Relaxed structures: amorphous Hf53Ti19Ge17Zr11 oxide

A learned potential made each cell by melting and quenching, and DFT then relaxed it at 0 K.

A cell of the glass, with its volume free (Ge6Hf18O68Ti6Zr4), relaxed in r2SCAN+rVV10:
102
Lattice="10.7238 0 0 0 10.7238 0 0 0 10.7238" pbc="T T T"
Ti 4.939 9.157 0.049
O 6.746 8.293 0.177
Hf 0.971 2.899 0.285
O 10.697 9.467 0.263
O 10.019 1.851 0.43
O 1.466 7.329 0.44
O 5.536 5.881 0.456
Ge 7.09 0.678 0.682
Ti 5.374 4.113 0.675
Hf 3.423 6.545 0.658
O 7.384 3.972 0.924
O 3.464 4.527 0.881
O 10.262 4.511 0.978
O 4.166 2.117 1.066
O 9.048 7.656 1.069
O 1.646 0.958 1.346
Ge 0.078 7.963 1.395
O 5.821 10.278 1.394
O 8.476 10.251 1.401
O 3.971 8.427 1.501
Hf 10.439 0.26 1.65
Zr 3.425 0.584 2.133
O 7.236 1.677 2.133
O 1.439 3.573 2.078
Hf 7.503 8.622 2.193
O 5.326 3.884 2.525
Ti 0.086 4.838 2.748
O 3.421 6.236 2.725
O 0.262 6.681 2.733
O 0.134 9.173 2.765
Hf 7.297 3.52 2.892
Hf 3.223 4.125 2.948
O 5.965 7.879 3.294
O 10.441 1.211 3.444
O 3.306 2.103 3.544
O 9.169 4.373 3.455
O 8.531 7.614 3.643
Hf 3.988 7.853 3.715
O 3.27 9.855 3.767
O 7.465 9.894 3.887
O 1.491 4.704 4.115
O 6.765 4.796 4.468
Hf 10.383 8.006 4.482
O 8.05 2.397 4.59
Ge 9.772 1.743 4.902
O 3.939 4.386 4.9
O 2.313 7.494 4.968
Zr 7.116 7.996 5.149
Hf 7.115 0.566 5.172
O 5.278 1.319 5.268
O 10.304 6.125 5.371
O 0.679 9.499 5.435
Hf 8.576 4.585 5.526
O 5.068 7.211 5.52
Ti 2.339 10.012 5.477
Zr 3.672 2.369 5.598
O 10.258 3.195 5.744
O 2.217 1.029 5.831
Hf 1.706 5.779 5.823
O 9.075 0.55 5.988
O 9.058 8.365 6.022
Hf 5.52 5.214 6.099
O 6.352 9.614 6.185
O 7.643 6.297 6.263
O 3.822 9.582 6.671
O 7.032 3.842 6.792
O 4.578 3.597 7.123
O 1.73 3.9 7.078
O 3.334 5.934 7.11
O 6.908 0.913 7.381
Hf 9.369 6.933 7.45
Ge 5.317 10.492 7.416
O 9.483 4.764 7.463
O 0.733 6.607 7.465
Ge 0.047 3.467 7.626
Hf 4.023 7.799 7.778
O 4.501 1.256 8.038
O 10.669 1.759 7.955
O 5.578 6.291 8.012
Zr 9.012 0.698 8.141
Hf 6.291 2.693 8.244
O 9.726 9.665 8.405
Hf 3.193 4.3 8.518
O 7.833 7.776 8.638
O 2.298 8.344 8.555
O 5.341 9.342 8.744
O 8.198 2.638 9.004
Ge 1.201 7.135 9.19
O 0.139 3.93 9.397
O 10.163 7.198 9.422
O 4.915 3.661 9.542
O 7.66 5.403 9.515
Ti 6.508 6.765 9.533
O 2.521 2.628 9.607
O 2.382 5.765 9.604
O 7.923 0.042 9.873
O 4.407 7.53 9.859
Ti 4.085 1.566 10.034
Hf 8.851 8.917 10.059
O 6.024 1.596 10.198
Hf 8.885 4.066 10.231
O 3.705 10.613 10.623

A cell of the glass, with its volume free (Ge6Hf18O68Ti7Zr3), relaxed in r2SCAN+rVV10:
102
Lattice="10.8111 0 0 0 10.8111 0 0 0 10.8111" pbc="T T T"
Ti 7.424 2.017 0.039
O 10.2 5.11 0.089
O 9.052 7.374 0.172
O 6.416 6.324 0.4
O 0.395 1.727 0.519
O 1.132 7.262 0.549
O 10.176 9.923 0.781
O 3.432 2.15 1.06
O 4.344 4.493 1.057
Hf 1.972 0.726 1.343
O 7.428 9.017 1.278
O 6.769 3.216 1.369
Hf 5.544 9.909 1.387
Hf 3.024 6.416 1.498
O 8.31 1.436 1.594
O 1.843 4.782 1.637
O 8.272 5.356 1.576
Ti 10.762 5.06 1.847
O 3.497 10.228 1.926
Hf 0.443 8.53 2.037
Hf 6.198 5.087 2.061
O 5.639 0.914 2.184
Hf 8.369 7.391 2.194
O 10.352 6.72 2.604
Zr 9.529 0.193 2.692
O 0.882 10.412 2.742
Hf 3.23 3.456 2.812
O 4.568 6.296 2.773
O 2.33 8.059 2.769
Ti 6.778 2.002 2.929
O 10.24 3.892 3.009
O 5.097 8.823 3.125
O 9.462 8.946 3.063
O 2.064 1.931 3.169
O 5.267 3.605 3.314
O 6.998 6.609 3.411
Ge 3.406 9.373 3.543
O 7.821 0.575 3.797
O 10.313 1.455 4.036
O 2.381 4.936 3.988
O 7.621 3.607 4.125
Hf 5.522 7.337 4.612
O 3.159 10.688 4.725
Hf 9.612 3.23 4.797
O 5.889 1.621 4.943
Hf 1.323 1.098 5.033
O 3.527 8.018 5.145
O 3.701 2.94 5.168
O 6.24 9.165 5.346
Hf 5.988 3.631 5.366
Ge 3.204 4.625 5.454
O 4.82 5.396 5.473
Ti 7.529 0.711 5.68
O 0.402 10.392 5.832
O 0.562 2.942 5.89
O 8.468 2.107 6.133
O 9.753 4.901 6.067
O 8.617 10.111 6.057
O 6.839 6.963 6.164
Zr 4.359 1.124 6.453
Ti 7.343 8.78 6.712
O 9.165 7.849 6.797
Ge 3.202 8.393 6.842
O 2.379 1.234 6.863
O 2.337 4.878 6.928
O 7.133 4.346 7.02
Zr 8.379 6.011 7.139
O 6.312 0.388 7.17
O 5.213 2.901 7.228
Hf 10.193 9.564 7.33
O 3.997 9.874 7.356
Hf 0.348 4.372 7.46
O 1.659 8.876 7.585
O 3.95 7.137 7.814
O 6.165 8.598 8.193
Ge 6.224 3.767 8.486
O 8.364 9.826 8.498
Hf 2.29 10.724 8.473
O 0.218 0.304 8.611
O 9.692 5.601 8.638
O 4.103 0.888 8.751
O 0.146 3.031 8.788
Hf 3.142 5.493 8.789
O 1.224 5.972 8.781
O 5.193 5.15 8.88
Hf 5.654 10.441 8.911
O 7.452 6.522 8.983
O 10.388 8.438 9.221
O 2.954 3.647 9.498
Hf 5.559 7.163 9.521
Ge 10.553 1.632 9.718
O 7.66 3.871 9.695
O 8.824 1.439 9.83
O 5.635 2.624 9.879
Ti 0.01 6.792 9.876
Ti 8.289 5.504 10.428
O 3.64 6.639 10.424
O 5.054 9.021 10.423
Hf 8.769 9.309 10.36
O 2.213 10.615 10.418
O 6.624 0.267 10.59
Ge 4.134 3.169 10.652

A cell of the glass, with its volume free (Ge5Hf18O66Ti6Zr4), relaxed in r2SCAN+rVV10:
99
Lattice="10.6576 0 0 0 10.6576 0 0 0 10.6576" pbc="T T T"
O 4.815 7.503 -0.001
O 5.979 2.211 0.061
O 2.103 4.719 0.071
O 10.26 5.004 0.099
O 8.299 0.22 0.21
O 3.416 1.708 0.24
Ti 0.907 6.506 0.191
Hf 6.899 6.98 0.154
O 4.659 4.352 0.279
O 5.371 10.196 0.581
O 0.896 2.005 0.766
O 8.063 3.416 0.816
O 7.897 8.502 0.885
O 10.463 7.637 1.032
O 2.698 9.769 0.99
Hf 9.798 9.467 1.261
O 2.302 6.891 1.359
Hf 9.995 3.428 1.492
Zr 6.176 3.617 1.668
Hf 3.301 5.077 1.719
Hf 3.727 8.304 1.724
Hf 2.307 0.817 1.84
O 6.635 5.78 1.755
Zr 6.878 10.225 1.935
O 6.723 1.6 2.283
O 0.506 10.584 2.318
O 5.622 8.69 2.616
O 4.303 6.472 2.732
O 4.354 3.538 2.756
O 9.723 4.814 2.836
O 8.703 9.88 2.946
O 9.467 2.046 3.044
O 1.842 4.626 2.983
O 3.999 0.673 3.377
Hf 6.124 6.885 3.546
O 1.719 1.806 3.588
O 7.132 3.796 3.649
O 8.123 7.284 3.72
O 3.182 8.819 3.658
Ti 0.097 0.857 4.025
Hf 7.66 1.787 4.05
O 0.707 6.956 4.116
O 6.657 10.609 4.145
Hf 3.676 2.461 4.353
Hf 9.52 5.953 4.389
Ge 1.806 5.478 4.52
Hf 4.776 9.847 4.688
O 0.475 9.902 4.793
Zr 8.084 9.15 4.951
O 5.535 5.664 5.067
O 6.094 8.32 5.077
Hf 1.772 8.479 5.091
O 9.014 0.587 5.189
O 5.56 2.523 5.16
O 2.945 4.203 5.338
Ti 6.731 4.291 5.438
O 2.834 6.646 5.476
O 0.473 4.873 5.557
O 0.285 1.94 5.736
O 8.264 5.106 5.74
O 9.309 7.604 5.892
O 7.791 2.456 6.129
O 3.22 9.53 6.082
O 2.769 1.92 6.205
O 5.142 0.398 6.419
Ge 9.426 1.792 6.691
Hf 4.141 5.57 6.669
Hf 1.382 3.406 6.774
O 7.729 9.672 6.829
O 5.611 4.133 7.086
O 1.016 8.259 7.133
Hf 6.025 2.11 7.273
Hf 3.29 0.39 7.362
Ge 10.15 7.366 7.369
O 10.036 3.332 7.507
O 4.438 7.128 7.836
O 2.906 4.521 7.912
O 9.417 0.773 8.178
O 10.344 5.873 8.162
O 1.501 0.007 8.317
O 4.32 1.953 8.481
O 7.538 3.059 8.654
O 9.697 8.566 8.663
Hf 8.013 9.864 8.683
O 1.578 2.517 8.758
O 6.619 0.72 8.85
Ge 0.837 9.136 8.89
O 4.158 9.892 8.931
Ge 4.865 8.287 9.033
Zr 9.145 4.497 9.075
O 6.631 8.411 9.111
O 7.731 5.831 9.516
O 1.555 7.711 9.608
Ti 0.409 1.41 9.68
Hf 3.245 3.508 9.652
O 9.664 2.556 10.04
Ti 4.885 0.816 10.122
Ti 7.746 1.964 10.102
O 0.182 10.204 10.276

A cell of the glass, with its volume free (Ge6Hf17O66Ti6Zr4), relaxed in r2SCAN+rVV10:
99
Lattice="10.4643 0 0 0 10.4643 0 0 0 10.4643" pbc="T T T"
Hf 8.852 2.351 0.035
O 6.873 4.303 0.102
O 9.876 4.217 0.506
O 2.107 10.35 0.569
O 0.383 1.823 0.697
O 4.294 2.868 0.704
O 8.647 6.59 1.022
O 8.175 9.258 1.036
Hf 6.536 0.234 1.166
Ti 5.388 4.324 1.163
Hf 3.746 9.449 1.485
O 2.877 7.59 1.604
O 7.704 1.983 1.738
Hf 1.266 3.605 1.697
Zr 6.802 7.19 1.819
O 0.043 8.5 1.843
Ti 9.34 5.175 1.93
O 5.639 8.795 1.854
Ti 1.127 0.396 2.058
O 0.659 5.69 2.25
O 5.223 5.965 2.168
O 4.857 0.755 2.251
Ge 1.335 7.353 2.343
O 1.999 1.91 2.586
O 9.843 0.422 2.779
O 2.966 4.214 2.798
O 9.922 3.402 2.86
O 7.779 5.13 2.903
Ge 8.977 9.228 2.865
O 5.428 3.636 3.017
O 2.357 9.786 3.021
Hf 3.938 2.257 3.191
O 7.983 7.821 3.275
O 7.473 10.438 3.306
Hf 8.46 2.101 3.589
Hf 4.386 5.287 4.012
O 1.541 7.395 4.082
O 4.576 10.008 4.437
Ge 6.251 10.324 4.64
Ge 7.894 5.36 4.669
O 4.316 7.26 4.712
O 9.68 9.108 4.667
O 6.453 1.628 4.828
O 6.332 6.093 4.84
Hf 2.98 8.835 4.918
O 3.306 2.165 5.029
O 8.212 3.644 5.052
O 9.684 1.581 5.162
O 9.286 6.338 5.174
O 2.703 5.258 5.378
O 1.651 0.035 5.46
Ge 10.374 0.022 5.595
O 6.886 8.972 5.643
O 4.918 4.202 5.727
Hf 0.94 6.219 5.816
Ti 5.588 7.558 6.207
O 2.009 7.879 6.368
Hf 8.747 8.017 6.522
Hf 2.582 1.521 6.74
Zr 5.989 2.704 6.699
O 4.33 8.765 6.71
Hf 9.339 2.927 6.835
O 0.085 4.553 6.794
Ti 3.565 4.818 7.005
O 9.452 9.936 6.982
O 7.717 1.582 7.137
O 7.185 6.874 7.111
O 4.639 1.166 7.155
O 10.41 7.245 7.324
O 0.593 1.623 7.393
O 7.436 4.049 7.404
O 2.545 3.442 7.504
O 4.861 6.242 7.774
O 2.134 5.888 7.909
O 2.321 10.003 7.959
O 6.204 9.541 8.234
O 4.89 3.65 8.29
Hf 7.89 0.028 8.394
Hf 1.715 7.964 8.368
Hf 4.378 10.085 8.494
O 8.461 8.514 8.618
Hf 7.143 5.486 8.718
O 9.514 3.268 8.809
Zr 0.379 4.966 8.932
O 2.976 1.558 9.091
O 8.966 5.956 9.081
Zr 1.009 0.636 9.328
O 3.557 8.133 9.432
O 0.477 9.155 9.438
O 9.454 0.708 9.524
Ti 3.519 3.245 9.537
Ge 4.56 6.703 9.509
O 7.115 1.208 9.919
O 0.762 6.749 9.92
O 6.215 6.955 10.073
Hf 9.497 7.889 10.148
O 1.815 3.921 10.177
O 4.125 5.211 10.302
O 4.857 10.288 10.424

A cell of the glass, with its volume free (Ge6Hf18O68Ti7Zr3), relaxed in r2SCAN+rVV10:
102
Lattice="10.9015 0 0 0 10.9015 0 0 0 10.9015" pbc="T T T"
O 8.391 0.515 0.119
O 9.034 4.113 0.14
Hf 0.308 3.716 0.236
O 2.166 3.069 0.325
O 5.278 5.621 0.279
O 0.542 5.715 0.387
O 6.722 2.714 1.018
Ge 6.587 6.547 1.032
Hf 9.02 9.635 0.987
Hf 8.638 2.21 1.119
O 5.003 10.462 1.093
O 1.479 9.624 1.182
O 2.97 6.907 1.335
O 5.669 8.039 1.255
Zr 1.027 7.474 1.54
Hf 3.07 10.798 1.73
O 9.889 7.92 1.774
O 10.345 3.109 2.049
O 3.805 1.838 2.221
O 7.537 9.558 2.241
O 9.93 10.795 2.334
O 7.511 6.338 2.461
Hf 5.925 2.028 2.716
O 7.929 1.518 2.883
Hf 5.676 9.133 3.074
O 3.617 9.448 3.127
O 1.801 0.715 3.262
O 10.386 5.691 3.42
O 1.351 8.433 3.49
Ge 2.641 2.289 3.563
O 5.981 0.14 3.67
O 1.518 3.606 3.684
Ti 10.464 3.932 3.709
Hf 8.891 7.24 3.657
O 6.166 3.606 3.837
Hf 0.254 10.327 3.881
Hf 8.169 10.68 3.924
O 9.571 9.093 4.239
O 4.814 7.673 4.317
Ge 3.021 8.029 4.251
O 8.848 3.483 4.449
O 2.554 6.246 4.416
O 7.186 8.564 4.431
O 9.939 0.914 4.712
O 3.891 2.288 4.768
O 7.864 6.146 5.1
Ti 6.978 4.447 5.208
Ti 1.31 5.538 5.486
O 0.124 7.024 5.535
O 7.692 0.67 5.74
Ti 8.864 2.145 5.823
O 0.019 4.148 5.783
Hf 6.276 7.389 5.925
O 2.785 8.554 5.944
O 0.608 9.925 5.94
O 5.53 5.385 5.996
O 1.573 1.666 6.186
O 5.671 9.432 6.447
O 7.453 3.252 6.493
O 2.469 4.18 6.514
Ti 0.928 8.158 6.648
Hf 3.712 2.192 6.735
O 3.423 0.139 7.039
Ti 1.581 0.079 7.096
O 1.791 6.409 7.245
O 5.527 1.529 7.26
O 9.868 2.091 7.415
Hf 0.725 3.128 7.391
Hf 3.83 5.478 7.408
O 4.703 7.264 7.409
Hf 6.769 10.829 7.39
O 7.481 7.589 7.537
Hf 4.105 9.127 7.754
O 4.594 3.744 7.876
O 8.587 10.048 8.002
O 10.735 8.037 8.118
O 2.108 9.265 8.251
O 2.404 2.279 8.464
O 0.535 0.343 8.592
O 7.596 1.415 8.717
Zr 6.151 2.805 8.826
Hf 8.71 8.176 8.846
O 7.145 4.519 8.935
O 9.587 6.161 9.022
O 5.442 10.197 8.952
O 0.534 4.239 9.062
Hf 9.427 0.698 9.189
Zr 0.778 6.311 9.201
O 3.069 5.844 9.4
Ge 8.389 5.194 9.872
O 4.291 8.244 9.96
Hf 1.221 9.839 10.008
Ge 3.042 2.085 10.107
O 4.75 2.177 10.112
O 10.105 9.696 10.128
O 1.259 7.865 10.387
O 7.487 9.076 10.372
O 10.322 2.005 10.467
O 2.63 0.4 10.595
O 7.765 6.682 10.606
Ti 5.692 9.416 10.641
Ge 3.876 6.659 10.772

A cell of the glass, with its volume free (Ge5Hf18O66Ti6Zr4), relaxed in r2SCAN+rVV10:
99
Lattice="10.63 0 0 0 10.63 0 0 0 10.63" pbc="T T T"
Hf 6.028 4.507 0.039
O 1.393 9.577 0.024
Ti 8.271 7.415 0.233
O 4.301 5.81 0.27
Zr 1.4 0.887 0.377
Hf 4.8 0.841 0.454
O 7.568 5.732 0.482
O 10.185 7.264 0.492
O 6.933 0.188 0.605
O 5.618 2.67 0.719
O 9.861 4.362 0.725
O 4.813 9.359 0.807
O 2.77 3.89 1.307
Zr 2.365 5.795 1.325
O 8.455 8.882 1.421
O 3.059 0.725 1.743
O 0.635 2.136 1.798
O 6.365 7.493 1.926
O 5.976 4.658 2.181
O 0.104 10.204 2.254
Hf 10.409 8.249 2.353
Zr 6.623 9.54 2.354
O 5.545 0.77 2.518
O 8.295 2.73 2.543
Hf 9.707 4.37 2.703
O 9.191 6.348 2.674
O 1.552 7.394 2.703
Hf 6.238 2.71 2.806
O 1.054 4.964 2.814
Ge 5.486 6.247 2.761
Hf 9.753 1.182 2.898
O 3.752 6.224 2.854
Hf 2.072 3.107 2.979
O 7.975 0.186 3.375
O 4.131 2.59 3.399
Hf 3.841 0.442 3.638
O 4.863 9.29 3.751
O 10.626 2.889 3.983
O 9.863 8.109 4.327
Hf 2.267 6.373 4.422
O 6.162 6.393 4.389
Hf 8.23 6.682 4.394
O 7.323 8.633 4.391
O 2.228 1.453 4.544
O 8.483 4.615 4.473
O 2.685 4.303 4.598
O 10.055 0.496 4.785
O 6.19 3.185 4.755
O 4.763 1.007 5.368
O 3.83 7.192 5.423
Hf 5.505 8.254 5.413
Hf 8.316 10.256 5.359
Hf 4.022 3.033 5.505
O 1.638 8.18 5.55
Hf 0.563 1.889 5.741
Ti 7.867 3.298 5.703
O 0.708 5.794 5.672
O 7.363 1.28 6.092
Ti 10.573 7.735 6.121
O 4.598 4.719 6.28
O 8.789 6.759 6.285
O 9.518 2.871 6.488
O 9.448 9.129 6.732
O 4.327 9.47 6.67
O 6.838 9.466 6.758
O 1.907 3.105 6.903
O 6.289 7.021 7.029
Ti 2.951 8.25 7.048
Hf 5.603 0.518 7.127
O 7.296 4.293 7.061
Ge 5.896 5.322 7.18
O 0.129 0.84 7.359
Hf 1.091 5.11 7.538
O 4.226 2.155 7.561
O 2.764 6.362 7.608
Hf 8.085 7.977 7.804
O 0.193 6.954 7.882
O 1.772 9.054 8.043
Zr 9.769 1.999 8.533
Ge 2.731 2.601 8.593
O 10.231 4.185 8.595
O 8.013 0.764 8.658
O 5.282 5.18 8.83
O 4.181 7.804 8.897
O 2.645 4.361 8.988
O 8.546 6.478 9.078
O 5.177 10.533 9.11
Ge 3.577 6.031 9.228
O 1.103 2.102 9.321
O 9.272 8.909 9.394
Hf 0.644 8.183 9.536
O 7.635 3.603 9.685
O 6.905 8.39 9.658
Ge 5.214 8.876 9.799
Ti 8.963 4.782 9.867
O 3.283 1.589 9.999
O 1.981 6.645 10.107
Ti 8.373 10.485 10.145
O 9.796 0.926 10.502
